Relaxed structures from a DFT study of CHCC adsorbed on Cu(111)

They can include metastable forms and reference structures, such as a clean host or a free molecule. Learned potentials proposed many of the starting structures, and made any amorphous part.

A slab (C3Cu64H), relaxed in rev-vdW-DF2 with the first 32 atoms held:
68
Lattice="10.2041 0 0 -5.102 8.837 0 0 0 22.5" pbc="T T F"
Cu 1.276 0.736 6
Cu 3.826 0.736 6
Cu 6.378 0.736 6
Cu 8.929 0.736 6
Cu 0 2.946 6
Cu 2.551 2.946 6
Cu 5.102 2.946 6
Cu 7.653 2.946 6
Cu -1.276 5.155 6
Cu 1.275 5.155 6
Cu 3.826 5.155 6
Cu 6.378 5.155 6
Cu -2.551 7.364 6
Cu 0 7.364 6
Cu 2.551 7.364 6
Cu 5.102 7.364 6
Cu 0 0 8.083
Cu 2.551 0 8.083
Cu 5.102 0 8.083
Cu 7.653 0 8.083
Cu -1.276 2.209 8.083
Cu 1.275 2.209 8.083
Cu 3.826 2.209 8.083
Cu 6.378 2.209 8.083
Cu -2.551 4.418 8.083
Cu 0 4.418 8.083
Cu 2.551 4.418 8.083
Cu 5.102 4.418 8.083
Cu -3.827 6.628 8.083
Cu -1.276 6.628 8.083
Cu 1.276 6.628 8.083
Cu 3.826 6.628 8.083
Cu -0.014 1.51 10.128
Cu 7.644 1.507 10.129
Cu 1.234 3.71 10.133
Cu 2.519 5.889 10.135
Cu 5.074 5.905 10.145
Cu -3.849 8.121 10.146
Cu 1.243 8.098 10.126
Cu 3.798 8.121 10.146
Cu 2.547 1.486 10.162
Cu 5.079 1.493 10.166
Cu -1.332 3.697 10.179
Cu 3.827 3.681 10.183
Cu 6.352 3.681 10.177
Cu -2.579 5.903 10.152
Cu -0.037 5.941 10.192
Cu -1.29 8.114 10.164
Cu 6.515 0.687 12.082
Cu 1.225 0.769 12.198
Cu 8.971 0.757 12.176
Cu -0.056 2.983 12.213
Cu 2.472 2.994 12.19
Cu -1.317 5.183 12.204
Cu 1.219 5.179 12.215
Cu 3.77 5.191 12.214
Cu 6.336 5.205 12.2
Cu 2.551 7.334 12.182
Cu -2.622 7.364 12.199
Cu 5.069 7.383 12.215
Cu 3.694 0.746 12.253
Cu 5.038 3.059 12.325
Cu 7.589 2.97 12.367
Cu -0.046 7.377 12.42
C 5.114 0.129 13.531
C 5.631 1.283 13.878
C 6.229 2.509 13.886
H 6.503 3.041 14.8

A slab (C3Cu64H), relaxed in rev-vdW-DF2 with the first 32 atoms held:
68
Lattice="10.2041 0 0 -5.102 8.837 0 0 0 22.5" pbc="T T F"
Cu 1.276 0.736 6
Cu 3.826 0.736 6
Cu 6.378 0.736 6
Cu 8.929 0.736 6
Cu 0 2.946 6
Cu 2.551 2.946 6
Cu 5.102 2.946 6
Cu 7.653 2.946 6
Cu -1.276 5.155 6
Cu 1.275 5.155 6
Cu 3.826 5.155 6
Cu 6.378 5.155 6
Cu -2.551 7.364 6
Cu 0 7.364 6
Cu 2.551 7.364 6
Cu 5.102 7.364 6
Cu 0 0 8.083
Cu 2.551 0 8.083
Cu 5.102 0 8.083
Cu 7.653 0 8.083
Cu -1.276 2.209 8.083
Cu 1.275 2.209 8.083
Cu 3.826 2.209 8.083
Cu 6.378 2.209 8.083
Cu -2.551 4.418 8.083
Cu 0 4.418 8.083
Cu 2.551 4.418 8.083
Cu 5.102 4.418 8.083
Cu -3.827 6.628 8.083
Cu -1.276 6.628 8.083
Cu 1.276 6.628 8.083
Cu 3.826 6.628 8.083
Cu -0.017 1.483 10.144
Cu 5.091 1.483 10.144
Cu -1.323 3.715 10.102
Cu 1.259 3.699 10.149
Cu 6.338 3.697 10.133
Cu -2.593 5.916 10.127
Cu 5.058 5.909 10.136
Cu -3.853 8.124 10.144
Cu -1.294 8.104 10.145
Cu 2.522 1.501 10.19
Cu 7.662 1.473 10.193
Cu 3.782 3.684 10.155
Cu 0.003 5.879 10.192
Cu 2.511 5.899 10.174
Cu 1.253 8.108 10.151
Cu 3.804 8.143 10.187
Cu -0.196 3.065 12.083
Cu 1.27 0.665 12.238
Cu 3.841 0.727 12.194
Cu 6.369 0.739 12.22
Cu 5.079 2.947 12.203
Cu 7.547 2.984 12.2
Cu -1.362 5.229 12.184
Cu 3.815 5.184 12.201
Cu 6.332 5.178 12.201
Cu 5.068 7.339 12.201
Cu -2.569 7.376 12.196
Cu -0.008 7.371 12.22
Cu 2.525 7.396 12.204
Cu 2.596 2.987 12.302
Cu 1.26 5.158 12.387
Cu 8.917 0.757 12.451
C 0.09 1.615 13.547
C 0.823 2.652 13.877
C 1.583 3.784 13.895
H 1.98 4.234 14.809
